Relaxed surfaces of BaLa2PdO5 (P4/mbm)

Miller indices refer to the conventional cell with roughly a = 6.9 Å, c = 6.0 Å. A slab's termination, or an adsorbate's site, needn't be the most stable one. Unless it was free, the lattice is the bulk crystal's, which may come from another functional.

A (101) slab (6 Ba, 12 La, 30 O and 6 Pd atoms), relaxed in r2SCAN:
54
Lattice="6.8865 0 0 0 9.0937 0 0 0 28.615" pbc="T T F"
La 1.948 6.764 8.005
O 1.409 8.981 8.08
O 2.765 4.56 8.191
Pd 0.239 1.346 8.641
Ba 3.612 1.15 8.907
O 0.072 5.895 8.865
O 4.046 7.441 9.029
O 5.905 2.863 9.193
La 4.733 5.006 9.37
La 1.285 4.087 10.022
O 0.927 1.376 10.444
O 2.331 6.068 10.633
O 3.397 3.121 10.868
Pd 3.358 7.735 10.918
Ba 6.811 7.731 10.997
O 4.444 0.32 11.317
O 5.813 4.909 11.473
La 5.67 2.355 11.717
La 2.211 1.526 12.447
O 0.962 3.468 12.679
O 2.501 8.008 12.719
Ba 3.383 5.163 13.12
O 6.88 0.608 13.182
Pd 6.84 5.134 13.178
O 5.887 6.838 13.624
O 4.37 2.323 13.685
La 4.642 8.794 13.949
La 1.199 7.991 14.666
O 0.927 5.369 14.93
O 2.443 0.853 14.991
Pd 3.397 2.558 15.437
O 3.437 7.084 15.433
Ba 6.827 2.529 15.495
O 4.406 4.224 15.936
O 5.945 8.778 15.896
La 5.655 6.166 16.169
La 2.227 5.337 16.898
O 2.37 2.783 17.142
O 1.001 7.371 17.298
Ba 3.367 9.054 17.618
O 6.841 4.571 17.747
Pd 6.801 9.051 17.697
O 5.775 1.624 17.982
O 4.37 6.316 18.171
La 4.728 3.605 18.593
La 1.29 2.686 19.245
O 2.462 4.829 19.422
O 0.603 0.251 19.586
O 3.515 1.797 19.75
Ba 0.169 6.541 19.708
Pd 3.682 6.345 19.974
O 6.208 3.131 20.424
O 4.852 7.804 20.535
La 5.391 0.928 20.61

A (110) slab (6 Ba, 12 La, 30 O and 6 Pd atoms), relaxed in r2SCAN:
54
Lattice="5.9389 0 0 0 9.739 0 0 0 30.4085" pbc="T T F"
O 2.969 0.415 7.872
Ba 0 9.238 8.097
La 2.969 2.336 8.684
O 1.495 7.456 9.139
O 4.444 7.456 9.139
O 1.46 1.111 10.241
O 4.479 1.111 10.241
Pd 0 2.496 10.159
O 1.541 3.801 10.17
O 4.398 3.801 10.17
La 2.969 5.691 10.34
La 2.969 8.98 10.29
Pd 0 7.288 10.456
O 1.466 7.19 11.82
O 4.473 7.19 11.82
La 2.969 2.458 12.023
O 2.969 0.002 12.742
O 2.969 4.807 12.735
Ba 0 0.004 12.781
Ba 0 4.884 12.783
La 2.969 7.305 13.529
O 1.451 2.418 13.818
O 4.488 2.418 13.818
La 2.969 0.736 15.204
Pd 0 2.424 15.204
La 2.969 4.121 15.204
O 1.444 5.896 15.204
O 4.495 5.896 15.204
Pd 0 7.299 15.204
O 1.436 8.704 15.204
O 4.503 8.704 15.204
O 1.451 2.418 16.591
O 4.488 2.418 16.591
La 2.969 7.305 16.88
Ba 0 0.004 17.628
Ba 0 4.884 17.626
O 2.969 0.002 17.666
O 2.969 4.807 17.674
La 2.969 2.458 18.385
O 1.466 7.19 18.589
O 4.473 7.19 18.589
Pd 0 7.288 19.953
La 2.969 5.691 20.068
La 2.969 8.98 20.119
O 1.46 1.111 20.168
O 4.479 1.111 20.168
Pd 0 2.496 20.25
O 1.541 3.801 20.239
O 4.398 3.801 20.239
O 1.495 7.456 21.269
O 4.444 7.456 21.269
La 2.969 2.336 21.724
Ba 0 9.238 22.312
O 2.969 0.415 22.536

A (201) slab (8 Ba, 16 La, 40 O and 8 Pd atoms), relaxed in r2SCAN with the first 24 atoms held:
72
Lattice="6.8865 0 0 0 13.7298 0 0 0 27.3829" pbc="T T F"
O 4.42 0.916 12.4
O 5.909 7.781 12.4
O 3.443 5.98 12.485
O 0 12.845 12.485
O 0.977 4.178 12.57
O 2.466 11.043 12.57
La 5.684 5.376 13.525
La 4.646 12.241 13.525
O 4.42 3.431 13.858
O 5.909 10.296 13.858
Ba 0 1.684 13.974
Pd 3.443 1.684 13.974
Pd 0 8.549 13.974
Ba 3.443 8.549 13.974
O 0.977 6.801 14.09
O 2.466 13.666 14.09
La 2.24 4.856 14.423
La 1.203 11.721 14.423
O 4.42 6.054 15.378
O 5.909 12.919 15.378
O 2.466 2.451 15.548
O 0 4.253 15.463
O 0.977 9.316 15.548
O 3.443 11.118 15.463
O 1.604 3.623 7.74
O 1.839 10.488 7.74
Pd 2.802 5.21 7.976
O 3.968 6.819 7.992
Pd 0.641 12.075 7.976
O 6.362 13.684 7.992
Ba 6.326 4.983 8.218
Ba 4.004 11.848 8.218
La 1.277 1.528 8.504
La 2.166 8.393 8.504
O 3.228 0.495 9.395
O 5.974 2.58 9.407
O 0.215 7.359 9.395
O 4.356 9.445 9.407
O 2.743 5.572 9.863
O 0.7 12.437 9.863
La 5.637 0.314 10.425
La 4.693 7.179 10.425
O 5.861 5.096 10.896
O 4.468 11.961 10.896
O 1.044 1.642 11.002
Pd 0.028 3.374 10.98
O 2.399 8.507 11.002
Pd 3.415 10.239 10.98
Ba 3.555 3.416 11.11
Ba 6.775 10.281 11.11
La 1.224 6.514 11.44
La 2.22 13.379 11.44
La 4.727 3.772 16.545
La 5.603 10.637 16.545
Ba 3.204 0.068 16.802
O 5.664 1.652 16.753
Ba 0.239 6.933 16.802
O 4.666 8.517 16.753
Pd 6.769 0.023 16.97
O 2.441 5.196 17.008
Pd 3.561 6.888 16.97
O 1.002 12.061 17.008
La 1.348 3.171 17.501
La 2.095 10.036 17.501
O 3.537 2.406 18.349
O 6.793 9.271 18.349
O 0.657 1.06 18.536
O 6.189 3.87 18.55
O 2.787 7.925 18.536
O 4.141 10.735 18.55
La 5.497 1.908 19.231
La 4.833 8.773 19.231

A (111) slab (6 Ba, 12 La, 30 O and 6 Pd atoms), relaxed in r2SCAN with the first 20 atoms held:
54
Lattice="9.0937 0 0 3.8786 8.2251 0 0 0 27.0967" pbc="T T F"
O 3.026 3.165 11.666
O 10.639 5.499 11.666
La 4.187 5.538 12.02
O 6.133 6.772 12.44
O 5.883 3.73 12.587
Pd 10.43 3.73 12.587
Pd 7.823 7.843 12.587
O 12.369 7.843 12.587
O 5.633 0.689 12.734
La 7.58 1.923 13.154
O 1.127 1.961 13.509
O 8.741 4.296 13.509
O 4.153 5.516 14.363
Ba 3.944 2.501 14.47
La 6.794 5.176 14.47
Ba 10.43 6.613 14.47
La 4.972 8.05 14.47
O 7.613 7.71 14.577
O 8.241 0.706 15.431
O 6.761 3.04 15.431
O 6.057 7.599 7.98
La 8.197 8.158 8.157
O 6.217 1.095 8.777
O 3.316 2.106 8.937
Pd 5.196 6.135 8.853
O 9.569 6.33 8.941
Pd 7.876 2.146 8.988
La 2.356 4.224 9.216
O 9.53 3.17 9.289
O 4.827 4.46 9.841
O 3.633 6.73 9.832
Ba 1.475 0.809 10.405
La 4.99 2.317 10.642
Ba 7.982 5.049 10.623
La 10.7 7.61 10.562
O 8.041 8.048 10.608
O 7.628 1.967 10.881
La 9.371 3.097 15.708
O 2.303 4.167 16.144
Pd 3.9 5.348 16.349
O 8.539 5.322 16.344
Pd 6.548 1.29 16.397
O 5.58 6.474 16.573
O 1.955 1.191 16.695
La 7.713 7.773 16.92
O 4.826 1.918 17.308
O 10.306 7.682 17.265
Ba 3.828 8.075 17.895
Ba 6.461 4.414 18.032
La 2.858 2.862 18.067
La 9.907 5.606 18.249
O 9.625 3.258 18.295
O 3.521 5.191 18.393
O 7.88 6.41 18.847
